Relaxed structures from a DFT study of a Si dangling bond (backed by two Ge and one O) near the interface of HfO2/SiO2 on Si0.75Ge0.25(001) strained to Si

They can include metastable forms and reference structures, such as a clean host or a free molecule. Learned potentials proposed many of the starting structures, and made any amorphous part.

A reaction's end (Ge22H5Hf33O130Si100, charge -1), relaxed in r2SCAN:
290
Lattice="10.8885 0 0 0 10.8885 0 1.0626 -0.3853 38.1647" pbc="T T T"
Si 1.614 1.508 0.015
O 8.38 8.036 0.148
Si 4.022 3.698 0.2
Si 2.026 7.027 0.332
Si 9.5 9.217 0.253
Si 7.241 6.912 0.434
Si 4.078 9.387 0.438
Si 7.51 1.759 0.492
Si 9.188 3.479 0.49
Ge 0.153 2.509 1.633
Si 5.68 2.684 1.64
Si 3.055 5.367 1.61
Si 0.289 8.101 1.555
Si 8.495 10.866 1.648
Ge 2.857 0.07 1.717
Ge 8.345 5.296 1.746
Ge 5.617 8.087 1.668
Ge 1.564 4.02 2.942
Si 4.383 1.275 3.048
Si 9.854 6.703 2.974
Si 1.598 9.439 3.046
Ge 7.05 9.511 3.008
Si 6.949 4.002 3.144
Si 4.351 6.666 3.097
Si 9.809 1.196 3.157
Si 8.395 2.618 4.424
Ge 2.98 2.652 4.387
Si 0.251 5.369 4.404
Si 2.953 8.064 4.397
Ge 8.455 8.069 4.371
Si 5.694 10.835 4.447
Si 5.681 5.373 4.527
Si 0.286 10.752 4.492
Si 1.62 1.284 5.817
Si 7.056 1.274 5.794
Si 4.294 4.019 5.816
Si 9.771 4.005 5.782
Si 1.609 6.714 5.761
Si 7.073 6.744 5.831
Si 4.324 9.442 5.787
Si 9.783 9.431 5.804
Si 2.999 -0.051 7.173
Si 0.247 2.649 7.175
Ge 5.658 2.624 7.157
Ge 2.949 5.387 7.2
Si 8.445 5.385 7.176
Ge 0.227 8.036 7.169
Si 5.698 8.106 7.188
Ge 8.418 10.803 7.183
Ge 1.604 9.472 8.546
Si 4.329 1.282 8.595
Si 9.788 1.29 8.558
Si 1.579 4.015 8.575
Ge 7.035 4.036 8.552
Si 4.355 6.739 8.57
Si 9.758 6.712 8.609
Si 7.046 9.453 8.585
Si 11.085 -0.086 9.93
Si 2.987 2.704 9.92
Si 5.725 -0.05 9.951
Ge 8.395 2.622 9.965
Si 5.673 5.385 9.962
Si 11.13 5.368 9.967
Ge 2.999 8.099 9.973
Si 8.401 8.101 9.96
Si 1.596 1.309 11.157
Si 9.734 4.037 11.303
Si 1.595 6.732 11.342
Si 7.022 6.751 11.305
Si 4.404 9.491 11.306
Si 7.035 1.27 11.413
Si 4.345 4.034 11.374
Si 9.733 9.467 11.37
Ge 2.999 0.033 12.541
Ge 11.09 2.58 12.558
Ge 8.37 5.402 12.714
Si 3.011 5.461 12.717
Si 11.133 8.107 12.702
Si 8.372 -0.096 12.813
Si 5.696 2.658 12.784
Ge 5.714 8.118 12.758
Ge 1.592 4.002 13.895
Si 1.674 9.527 13.905
Si 4.323 1.266 14.108
Si 9.795 1.253 14.087
Si 9.775 6.781 14.098
Si 7.012 4.038 14.183
Si 4.262 6.851 14.199
Ge 7.061 9.454 14.358
Si 2.669 2.442 15.249
Si 10.952 5.144 15.247
Si 0.574 0.118 15.319
Si 8.74 2.909 15.34
Si 3.287 8.708 15.385
Si 5.089 10.348 15.427
Si 5.866 5.705 15.457
Si 8.278 7.773 15.634
O 1.602 1.313 15.77
O 9.852 4.034 15.827
O 7.097 6.683 15.918
H 0.835 5.749 16.354
O 3.081 3.261 16.593
O 8.201 2.149 16.688
O 11.212 10.195 16.733
H 5.337 -0.121 16.838
O 5.113 5.378 16.873
O 2.508 8.607 16.867
O 8.924 8.044 17.129
Si 1.3 9.32 17.707
O 6.506 3.552 18.049
Si 2.611 3.344 18.135
Si 7.877 2.699 18.172
O 10.042 5.876 18.168
O 1.088 3.944 18.261
Si 5.326 4.634 18.28
Si 9.804 7.468 18.369
O 11.243 8.205 18.406
O 9.246 3.435 18.682
O 2.696 1.866 18.759
O 3.847 4.181 18.807
Si 10.52 4.463 18.822
O 1.966 10.23 18.873
O 7.436 1.499 19.138
O 5.947 5.572 19.448
Si 2.064 0.732 19.702
O 9.016 7.724 19.795
O 0.562 1.264 20.053
O 6.655 10.077 20.157
Si 7.523 0.55 20.426
O 10.738 4.731 20.392
O 9.119 0.265 20.612
Si 6.381 5.203 20.966
O 2.917 0.567 21.06
Si 10.383 1.042 21.221
O 7.826 4.548 21.244
Si 9.2 8.002 21.384
Hf 5.986 8.814 21.493
O 5.276 4.175 21.602
O 6.376 6.678 21.661
O 10.364 8.973 21.742
O 7.068 1.223 21.814
O 3.241 5.777 21.825
Hf 9.712 4.477 21.992
O 4.125 8.252 22.011
O 10.024 2.431 22.058
O 9.327 6.596 22.245
O 7.859 8.581 22.21
O 2.845 3.159 22.328
O 1.533 7.71 22.321
Si 3.879 4.385 22.354
O 11.034 0.298 22.507
Si 3.002 7.208 22.525
O 5.375 10.302 22.746
Hf 3.14 1.054 22.963
O 11.282 4.835 23.305
Hf 0.682 9.257 23.289
Hf 7.579 6.664 23.487
O 2.573 9.97 23.461
Hf 6.567 0.875 23.704
O 4.897 1.99 23.743
O 1.578 1.837 23.897
O 3.827 4.625 24.01
O 6.458 5.042 23.971
Hf 10.423 1.563 24.126
O 8.849 4.892 24.111
O 8.397 2.01 24.163
O 3.343 7.239 24.201
O 5.869 7.655 24.171
Hf 1.832 3.853 24.337
Hf 4.425 9.226 24.298
O 11.451 7.861 24.827
Hf 10.419 6.066 24.888
O 8.718 7.491 24.936
O 10.618 10.625 24.898
Hf 5.027 5.96 25.133
O 6.204 10.18 25.063
O 3.703 0.373 25.211
Hf 7.489 3.639 25.164
O 10.988 3.1 25.416
O 1.369 5.513 25.622
O 6.57 1.707 25.707
Hf 4.531 2.238 25.879
O 2.705 3.042 26.061
O 5.576 4.05 26.078
Hf 2.143 7.35 26.175
O 3.703 8.807 26.195
O 6.679 6.324 26.465
O 3.749 6.059 26.659
O 8.58 9.813 26.68
O 9.779 6.044 26.756
Hf 6.798 -0.199 26.929
Hf 8.284 7.633 26.936
O 1.437 0.808 26.996
O 7.984 3.809 27.05
O 1.273 9.159 27.029
Hf 10.502 10.451 26.956
Hf 3.001 10.511 27.068
O 9.904 1.487 27.193
Hf 0.926 2.75 27.325
O 4.679 0.929 27.504
O 6.471 8.863 27.721
Hf 6.498 4.968 28.038
O 1.936 6.946 28.229
O 9.966 8.004 28.16
O 10.379 3.963 28.336
O 7.252 1.185 28.351
Hf 8.864 2.55 28.533
O 2.227 3.838 28.473
O 4.89 3.723 28.592
Hf 3.372 5.51 28.652
O 8.011 6.232 28.678
Hf 9.945 5.906 28.902
O 5.211 6.438 29
O 2.758 9.78 29.033
O 10.605 10.38 29.032
Hf 0.824 8.561 29.144
Hf 5.581 1.938 29.359
O 0.91 1.914 29.476
O 7.283 3.53 29.543
Hf 5.731 8.38 29.551
O 5.396 10.548 29.823
O 3.708 1.569 30.034
O 11.053 6.992 30.263
O 9.274 1.954 30.421
Hf 2.329 3.02 30.358
O 2.893 5.157 30.534
O 7.35 8.229 30.514
Hf 10.883 0.545 30.737
Hf 3.595 10.432 30.692
O 9.505 4.764 30.816
O 0.892 9.416 31.048
O 4.373 8.537 31.052
O 5.814 2.595 31.369
Hf 7.895 3.315 31.551
O 1.922 0.922 31.738
O 0.996 3.752 31.769
Si 10.524 4.587 32.048
Si 7.675 8.447 32.084
O 3.454 3.429 32.239
O 7.041 5.011 32.211
Hf 11.13 7.938 32.32
O 9.85 0.135 32.404
O 2.351 7.273 32.417
O 9.137 7.891 32.351
O 7.429 10.001 32.424
Hf 2.466 5.242 32.615
O 7.763 1.739 32.729
Si 4.805 2.664 32.658
O 11.19 5.87 32.757
O 6.458 7.654 32.905
O 3.158 9.902 32.866
Si 8.373 0.289 33.045
O 4.246 1.158 32.974
Si 2.717 0.552 33.145
O 9.623 3.685 33.099
O 4.677 6.008 33.077
Hf 4.005 8.014 33.136
Si 6.325 6 33.238
O 5.467 3.373 33.965
O 11.143 8.763 34.114
O 1.889 0.913 34.441
O 2.427 5.253 34.564
O 8.244 0.098 34.661
O 7.102 5.913 34.666
Si 9.898 3.52 34.768
O 11.463 3.078 34.936
O 3.367 7.664 34.979
O 8.762 2.541 35.329
O 3.48 2.655 35.335
O 9.554 4.983 35.324
O 9.195 7.525 35.411
Si 1.896 2.204 35.465
Si 5.106 2.833 35.496
Si 10.709 8.16 35.547
O 6.176 1.585 35.593
Si 8.419 6.115 35.615
Si 2.405 6.487 35.61
Si 7.788 1.273 35.679
O 11.767 6.974 35.853
O 5.449 3.768 36.786
O 10.804 9.195 36.817
O 1.647 1.844 36.981
O 2.83 5.905 37.059
O 7.857 5.968 37.123
O 8.121 0.807 37.173
H 10.587 3.58 37.3
H 2.812 -0.12 37.35
H 5.801 9.584 37.399
O 4.008 2.123 38.072
O 4.059 7.881 38.068

A reaction's end (Ge22H5Hf33O130Si100, charge -1), relaxed in r2SCAN:
290
Lattice="10.8885 0 0 0 10.8885 0 1.0626 -0.3853 38.1647" pbc="T T T"
O 2.839 2.777 0.073
O 8.325 8.112 0.129
Si 4.049 3.862 0.237
Si 9.475 9.259 0.221
Si 1.614 1.725 0.34
Si 2.016 7.059 0.296
Si 7.17 7.003 0.43
Si 7.508 1.803 0.504
Si 9.142 3.573 0.502
Ge 2.908 10.86 1.421
Si 0.26 8.139 1.505
Ge 5.505 8.267 1.53
Si 8.509 0.043 1.648
Si 5.673 2.763 1.618
Si 3.081 5.512 1.649
Ge 8.291 5.397 1.735
Ge 0.078 2.748 1.764
Si 4.264 1.338 2.895
Si 1.556 9.548 2.931
Ge 6.992 9.584 2.938
Ge 1.563 4.21 2.994
Si 9.81 6.79 2.955
Si 6.915 4.088 3.135
Si 4.369 6.84 3.077
Si 9.771 1.292 3.173
Si 5.608 0.037 4.346
Ge 2.941 2.723 4.336
Si 2.919 8.203 4.341
Ge 8.398 8.164 4.331
Si 8.346 2.709 4.424
Si 0.206 5.509 4.427
Si 0.274 10.834 4.449
Si 5.645 5.482 4.498
Si 6.968 1.359 5.737
Si 1.575 6.861 5.737
Si 1.592 1.366 5.788
Si 4.26 4.104 5.766
Si 9.737 4.096 5.771
Si 7.045 6.83 5.811
Si 4.287 9.547 5.751
Si 9.745 9.521 5.756
Ge 8.355 0.001 7.122
Si 0.213 2.729 7.148
Ge 5.611 2.715 7.13
Ge 2.907 5.481 7.145
Si 2.97 0.041 7.153
Si 8.411 5.474 7.162
Ge 11.071 8.148 7.155
Si 5.658 8.195 7.152
Si 9.735 1.368 8.513
Si 1.545 4.106 8.537
Ge 6.999 4.117 8.528
Si 4.317 6.818 8.532
Ge 1.571 9.566 8.53
Si 4.295 1.369 8.577
Si 9.727 6.8 8.589
Si 7.009 9.535 8.552
Si 5.691 0.026 9.927
Si 11.037 0.001 9.9
Ge 8.359 2.699 9.94
Si 2.948 2.792 9.892
Si 11.097 5.446 9.942
Si 5.632 5.467 9.934
Ge 2.963 8.174 9.946
Si 8.362 8.183 9.935
Si 1.552 1.395 11.126
Si 9.703 4.111 11.278
Si 1.563 6.805 11.322
Si 6.985 6.827 11.281
Si 9.697 9.543 11.346
Si 4.372 9.56 11.283
Si 7.003 1.342 11.39
Si 4.309 4.112 11.35
Ge 2.956 0.104 12.505
Ge 11.057 2.657 12.544
Si 2.976 5.53 12.701
Ge 8.334 5.473 12.688
Ge 5.681 8.186 12.745
Si 11.096 8.178 12.678
Si 8.338 -0.026 12.795
Si 5.66 2.728 12.757
Ge 1.563 4.068 13.889
Si 1.644 9.592 13.877
Si 4.286 1.328 14.075
Si 9.768 1.316 14.068
Si 9.742 6.845 14.078
Si 6.984 4.098 14.159
Si 4.237 6.905 14.188
Ge 7.035 9.519 14.347
Si 2.641 2.496 15.234
Si 10.916 5.207 15.234
Si 0.545 0.173 15.302
Si 8.71 2.966 15.323
Si 5.842 5.752 15.449
Si 3.258 8.765 15.354
Si 5.053 10.413 15.399
Si 8.252 7.828 15.627
O 1.57 1.37 15.754
O 9.815 4.098 15.812
O 7.063 6.744 15.901
H 0.791 5.817 16.345
O 3.071 3.291 16.588
O 8.171 2.195 16.666
O 11.186 10.244 16.715
H 5.287 -0.044 16.809
O 2.474 8.646 16.831
O 5.124 5.395 16.876
O 8.899 8.066 17.13
Si 1.274 9.359 17.682
Si 2.597 3.371 18.129
O 6.475 3.537 18.079
Si 7.863 2.707 18.167
O 1.072 3.966 18.244
O 10.034 5.902 18.178
Si 5.316 4.646 18.283
Si 9.788 7.493 18.366
O 11.22 8.245 18.388
O 9.23 3.457 18.665
O 2.686 1.897 18.764
O 3.828 4.215 18.802
Si 10.506 4.479 18.816
O 1.958 10.258 18.845
O 7.467 1.483 19.125
O 5.947 5.575 19.456
Si 2.064 0.747 19.693
O 9.008 7.737 19.8
O 0.561 1.266 20.06
O 6.665 10.065 20.153
Si 7.532 0.541 20.421
O 10.732 4.72 20.391
O 9.124 0.245 20.624
O 2.923 0.559 21.046
Si 6.39 5.183 20.967
Si 10.39 1.024 21.23
O 7.834 4.524 21.24
Si 9.2 7.985 21.394
Hf 6.001 8.792 21.483
O 5.287 4.152 21.6
O 6.389 6.654 21.675
O 7.067 1.212 21.808
O 3.252 5.749 21.829
O 10.37 8.945 21.76
Hf 9.72 4.455 21.997
O 4.148 8.221 22.038
O 10.032 2.409 22.072
O 9.324 6.572 22.245
O 7.861 8.565 22.224
O 2.857 3.131 22.331
O 1.551 7.686 22.321
Si 3.891 4.357 22.357
O 11.047 0.272 22.51
Si 3.016 7.177 22.536
O 5.393 10.269 22.744
Hf 3.15 1.023 22.955
O 11.295 4.804 23.313
Hf 0.695 9.225 23.297
Hf 7.586 6.63 23.501
O 2.588 9.943 23.458
Hf 6.58 0.843 23.701
O 4.905 1.949 23.75
O 1.593 1.803 23.9
O 3.842 4.593 24.013
O 6.473 5.001 23.981
Hf 10.438 1.529 24.133
O 8.863 4.856 24.117
O 8.411 1.97 24.171
O 3.352 7.201 24.21
O 5.883 7.61 24.202
Hf 1.849 3.818 24.342
Hf 4.441 9.188 24.298
O 11.465 7.818 24.83
Hf 10.432 6.022 24.903
O 10.638 10.588 24.903
O 8.733 7.444 24.955
Hf 5.044 5.914 25.149
O 6.225 10.14 25.058
O 3.721 0.324 25.223
Hf 7.503 3.597 25.178
O 11.004 3.062 25.426
O 1.384 5.47 25.631
O 6.584 1.663 25.71
Hf 4.545 2.185 25.891
O 2.721 2.999 26.063
O 5.589 4.001 26.089
Hf 2.161 7.306 26.179
O 3.721 8.762 26.199
O 6.703 6.261 26.485
O 3.763 6.012 26.669
O 8.604 9.759 26.69
O 9.794 5.986 26.775
Hf 6.819 -0.255 26.928
O 1.46 0.761 27.009
Hf 8.301 7.576 26.955
O 1.286 9.108 27.036
Hf 10.523 10.405 26.962
O 7.999 3.748 27.067
Hf 3.022 10.46 27.079
O 9.926 1.439 27.196
Hf 0.944 2.701 27.331
O 4.699 0.873 27.515
O 6.492 8.808 27.726
Hf 6.515 4.905 28.06
O 1.955 6.895 28.235
O 9.977 7.938 28.184
O 7.271 1.124 28.355
O 10.394 3.904 28.36
Hf 8.881 2.485 28.546
O 2.248 3.779 28.478
O 4.912 3.657 28.612
Hf 3.386 5.458 28.66
O 8.027 6.166 28.709
Hf 9.959 5.842 28.924
O 5.229 6.378 29.01
O 2.777 9.715 29.038
O 10.625 10.323 29.039
Hf 0.839 8.499 29.149
Hf 5.603 1.869 29.378
O 0.928 1.857 29.5
O 7.307 3.463 29.565
Hf 5.76 8.322 29.562
O 5.415 10.483 29.832
O 3.729 1.501 30.049
O 11.078 6.923 30.271
O 9.289 1.874 30.432
Hf 2.357 2.961 30.366
O 2.904 5.1 30.538
O 7.378 8.187 30.529
Hf 3.611 10.358 30.7
Hf 10.906 0.479 30.753
O 9.543 4.665 30.884
O 4.401 8.468 31.058
O 0.918 9.349 31.052
O 5.85 2.502 31.397
Hf 7.933 3.238 31.567
O 1.95 0.842 31.754
O 1.05 3.677 31.809
Si 10.574 4.498 32.112
Si 7.71 8.385 32.101
O 3.5 3.369 32.226
O 7.07 4.921 32.227
Hf 11.167 7.862 32.324
O 9.88 0.081 32.431
O 2.394 7.205 32.427
O 9.173 7.822 32.35
O 7.467 9.934 32.464
Hf 2.518 5.177 32.63
Si 4.831 2.591 32.677
O 7.801 1.684 32.767
O 11.235 5.805 32.777
O 6.495 7.575 32.913
O 3.197 9.826 32.877
O 4.26 1.099 33.018
Si 8.406 0.23 33.083
O 4.716 5.929 33.085
Si 2.741 0.471 33.158
O 9.734 3.584 33.197
Hf 4.052 7.942 33.153
Si 6.366 5.922 33.252
O 5.439 3.31 34.003
O 11.178 8.719 34.099
O 1.9 0.812 34.451
O 2.419 5.151 34.58
O 8.263 0.051 34.7
O 7.166 5.822 34.663
Si 9.96 3.431 34.873
O 3.413 7.532 34.974
O 11.493 2.9 35.19
O 8.77 2.492 35.386
O 9.616 4.91 35.401
O 9.239 7.457 35.385
O 3.485 2.539 35.463
Si 5.112 2.787 35.541
Si 10.736 8.123 35.533
Si 1.943 1.984 35.592
Si 8.467 6.053 35.632
Si 2.416 6.393 35.621
Si 7.797 1.22 35.72
O 6.191 1.555 35.651
O 11.801 6.95 35.855
H 3.041 9.555 36.286
H 2.411 9.944 36.347
O 5.447 3.781 36.786
O 10.798 9.192 36.777
O 1.831 1.319 37.054
O 2.801 5.817 37.085
O 7.867 5.967 37.128
O 8.142 0.774 37.215
H 10.683 3.61 37.335
O 4.029 7.872 37.948
Si 5.226 9.064 38.007

A reaction's end (Ge22H5Hf33O130Si100, charge -1), relaxed in r2SCAN:
290
Lattice="10.8885 0 0 0 10.8885 0 1.0626 -0.3853 38.1647" pbc="T T T"
O 2.808 2.788 0.083
O 8.392 8.127 0.152
Si 9.509 9.31 0.202
Si 4.036 3.865 0.251
Si 1.982 7.1 0.328
Si 1.516 1.832 0.369
Si 3.926 9.528 0.386
Si 7.487 1.854 0.518
Si 8.999 3.73 0.553
Si 0.197 8.124 1.542
Ge 2.668 0.14 1.64
Si 8.515 0.091 1.635
Si 3.062 5.529 1.646
Ge 7.96 5.604 1.611
Ge 5.504 8.288 1.648
Si 5.644 2.775 1.651
Ge 10.857 2.871 1.752
Si 9.677 6.728 2.903
Si 4.245 1.394 2.969
Ge 1.529 4.244 3.006
Si 1.456 9.509 3.022
Ge 7.015 9.649 2.97
Si 6.949 4.1 3.131
Si 4.349 6.81 3.108
Si 9.765 1.329 3.176
Ge 8.382 8.16 4.332
Si 5.59 0.058 4.381
Si 8.321 2.706 4.442
Ge 2.897 2.767 4.378
Si 0.143 5.542 4.41
Si 2.902 8.196 4.373
Si 0.215 -0.034 4.498
Si 5.653 5.455 4.51
Si 1.524 6.862 5.744
Si 1.558 1.384 5.815
Si 6.949 1.378 5.772
Si 4.228 4.137 5.795
Si 9.711 4.108 5.775
Si 7.013 6.846 5.818
Si 9.685 9.533 5.783
Si 4.264 9.557 5.772
Ge 5.581 2.738 7.148
Ge 8.312 0.008 7.159
Si 2.943 0.057 7.168
Si 11.065 2.749 7.166
Ge 2.865 5.502 7.167
Si 8.386 5.489 7.166
Si 5.63 8.201 7.171
Ge 11.038 8.166 7.164
Si 9.705 1.381 8.53
Ge 6.974 4.138 8.541
Si 4.284 6.831 8.55
Ge 1.542 9.58 8.541
Si 4.27 1.384 8.591
Si 1.515 4.115 8.556
Si 9.7 6.811 8.599
Si 6.976 9.537 8.579
Si 5.662 0.038 9.944
Si 11.01 0.014 9.914
Si 2.923 2.803 9.907
Si 5.605 5.48 9.949
Ge 8.33 2.713 9.952
Si 11.069 5.459 9.956
Ge 2.933 8.188 9.96
Si 8.336 8.188 9.953
Si 1.527 1.405 11.138
Si 9.676 4.123 11.29
Si 1.536 6.816 11.334
Si 6.959 6.837 11.297
Si 4.343 9.572 11.297
Si 6.977 1.354 11.403
Si 4.285 4.122 11.362
Si 9.671 9.553 11.358
Ge 2.929 0.115 12.518
Ge 11.033 2.669 12.553
Si 2.952 5.541 12.71
Ge 8.308 5.482 12.701
Si 11.071 8.19 12.69
Si 8.314 -0.014 12.806
Si 5.636 2.739 12.769
Ge 5.656 8.199 12.757
Ge 1.541 4.078 13.897
Si 1.621 9.601 13.89
Si 4.264 1.335 14.083
Si 9.749 1.325 14.075
Si 9.72 6.854 14.086
Si 6.963 4.106 14.17
Si 4.216 6.912 14.196
Ge 7.013 9.53 14.359
Si 2.621 2.505 15.239
Si 10.895 5.218 15.241
Si 0.526 0.184 15.314
Si 8.692 2.975 15.327
Si 3.238 8.771 15.36
Si 5.03 10.422 15.409
Si 5.823 5.761 15.456
Si 8.231 7.837 15.634
O 1.549 1.383 15.767
O 9.794 4.109 15.821
O 7.041 6.755 15.911
H 0.772 5.83 16.349
O 3.063 3.301 16.589
O 8.158 2.2 16.67
O 11.169 10.253 16.727
H 5.26 -0.034 16.82
O 2.455 8.647 16.836
O 5.107 5.402 16.883
O 8.883 8.071 17.136
Si 1.258 9.363 17.687
Si 2.59 3.375 18.129
O 6.465 3.544 18.085
Si 7.853 2.713 18.17
O 1.063 3.966 18.242
O 10.023 5.904 18.18
Si 5.305 4.652 18.288
Si 9.774 7.495 18.368
O 11.204 8.249 18.395
O 9.222 3.459 18.669
O 2.684 1.898 18.758
O 3.818 4.218 18.81
Si 10.498 4.481 18.814
O 1.95 10.258 18.851
O 7.457 1.486 19.124
O 5.94 5.581 19.459
Si 2.064 0.75 19.69
O 8.994 7.734 19.803
O 0.565 1.276 20.061
O 6.672 10.061 20.147
Si 7.536 0.539 20.415
O 10.732 4.723 20.388
O 9.13 0.246 20.611
O 2.928 0.559 21.041
Si 6.393 5.182 20.965
Si 10.391 1.024 21.225
O 7.837 4.523 21.235
Si 9.2 7.982 21.394
Hf 6.007 8.788 21.474
O 5.293 4.146 21.597
O 6.394 6.651 21.677
O 7.076 1.207 21.805
O 3.258 5.744 21.824
O 10.373 8.94 21.753
Hf 9.722 4.452 21.992
O 4.156 8.216 22.043
O 10.034 2.407 22.072
O 9.327 6.57 22.246
O 7.862 8.565 22.227
O 2.861 3.128 22.328
O 1.557 7.683 22.313
Si 3.897 4.352 22.352
O 11.045 0.268 22.504
Si 3.021 7.171 22.532
O 5.397 10.266 22.735
Hf 3.157 1.018 22.949
O 11.3 4.8 23.307
Hf 0.7 9.22 23.289
Hf 7.59 6.624 23.5
O 2.591 9.939 23.451
Hf 6.586 0.837 23.694
O 4.912 1.946 23.743
O 1.599 1.797 23.894
O 3.848 4.588 24.01
O 6.478 4.993 23.977
Hf 10.444 1.523 24.129
O 8.868 4.85 24.113
O 8.417 1.964 24.168
O 3.355 7.193 24.206
O 5.888 7.602 24.206
Hf 1.854 3.812 24.333
Hf 4.447 9.18 24.287
O 11.472 7.812 24.821
Hf 10.44 6.017 24.895
O 10.646 10.581 24.897
O 8.742 7.439 24.95
O 6.233 10.132 25.046
Hf 5.05 5.906 25.146
O 3.729 0.319 25.212
Hf 7.51 3.591 25.171
O 11.012 3.059 25.42
O 1.392 5.465 25.625
O 6.59 1.655 25.703
Hf 4.552 2.18 25.881
O 2.729 2.993 26.056
O 5.596 3.993 26.087
Hf 2.169 7.3 26.171
O 3.728 8.756 26.189
O 6.716 6.249 26.48
O 3.771 6.006 26.666
O 8.611 9.751 26.683
O 9.804 5.978 26.769
Hf 6.826 -0.263 26.914
Hf 8.311 7.568 26.947
O 1.467 0.756 27.002
O 1.293 9.101 27.025
Hf 10.531 10.398 26.954
O 8.01 3.74 27.059
Hf 3.03 10.455 27.066
O 9.936 1.432 27.181
Hf 0.956 2.696 27.322
O 4.705 0.867 27.506
O 6.498 8.796 27.704
Hf 6.526 4.896 28.056
O 1.966 6.891 28.228
O 9.987 7.931 28.176
O 7.281 1.112 28.344
O 10.404 3.894 28.351
Hf 8.892 2.474 28.53
O 2.257 3.778 28.474
O 4.921 3.651 28.614
Hf 3.397 5.457 28.659
O 8.038 6.156 28.707
Hf 9.972 5.833 28.915
O 5.246 6.371 29.003
O 2.782 9.711 29.023
O 10.635 10.319 29.032
Hf 0.849 8.494 29.137
Hf 5.616 1.86 29.369
O 0.944 1.851 29.499
Hf 5.785 8.315 29.545
O 7.318 3.445 29.552
O 5.429 10.473 29.814
O 3.742 1.49 30.043
O 11.093 6.915 30.262
O 9.298 1.862 30.42
Hf 2.376 2.955 30.359
O 2.92 5.096 30.537
O 7.415 8.217 30.502
Hf 10.921 0.472 30.748
Hf 3.623 10.348 30.679
O 9.566 4.653 30.874
O 4.411 8.451 31.024
O 0.935 9.342 31.04
O 5.866 2.479 31.391
Hf 7.954 3.217 31.55
O 1.964 0.835 31.757
O 1.074 3.664 31.807
Si 10.595 4.483 32.102
O 7.063 4.912 32.14
Si 7.738 8.392 32.078
O 3.522 3.36 32.219
O 9.197 7.823 32.336
Hf 11.193 7.85 32.309
O 9.897 0.085 32.431
O 2.415 7.191 32.418
O 7.487 9.931 32.473
Hf 2.536 5.163 32.632
Si 4.851 2.581 32.674
O 7.813 1.679 32.77
O 11.255 5.79 32.773
O 3.234 9.816 32.84
O 6.511 7.57 32.861
O 4.278 1.093 33.026
Si 8.425 0.229 33.09
Si 2.766 0.451 33.15
O 4.742 5.921 33.064
Hf 4.083 7.931 33.113
O 9.755 3.558 33.178
Si 6.395 5.913 33.184
O 5.45 3.306 34.003
O 11.239 8.741 34.067
O 1.943 0.741 34.468
O 2.483 5.187 34.585
O 7.258 5.799 34.553
O 8.281 0.054 34.708
Si 9.994 3.404 34.856
O 3.473 7.588 34.963
O 11.521 2.854 35.165
O 9.324 7.449 35.315
O 8.781 2.499 35.376
O 9.692 4.899 35.355
O 3.492 2.515 35.46
Si 5.119 2.777 35.541
Si 8.543 6.041 35.537
Si 10.8 8.15 35.505
O 6.199 1.544 35.644
Si 1.961 1.935 35.586
Si 2.485 6.442 35.612
Si 7.813 1.23 35.723
O 11.87 6.99 35.843
O 10.841 9.22 36.748
O 5.442 3.763 36.793
O 1.839 1.273 37.049
O 7.911 5.999 37.021
H 7.442 8.405 37.04
O 2.875 5.888 37.084
O 8.136 0.798 37.225
H 10.596 3.601 37.356
H 5.603 9.794 37.365
Si 7.91 7.339 37.98
O 3.96 7.981 38.002
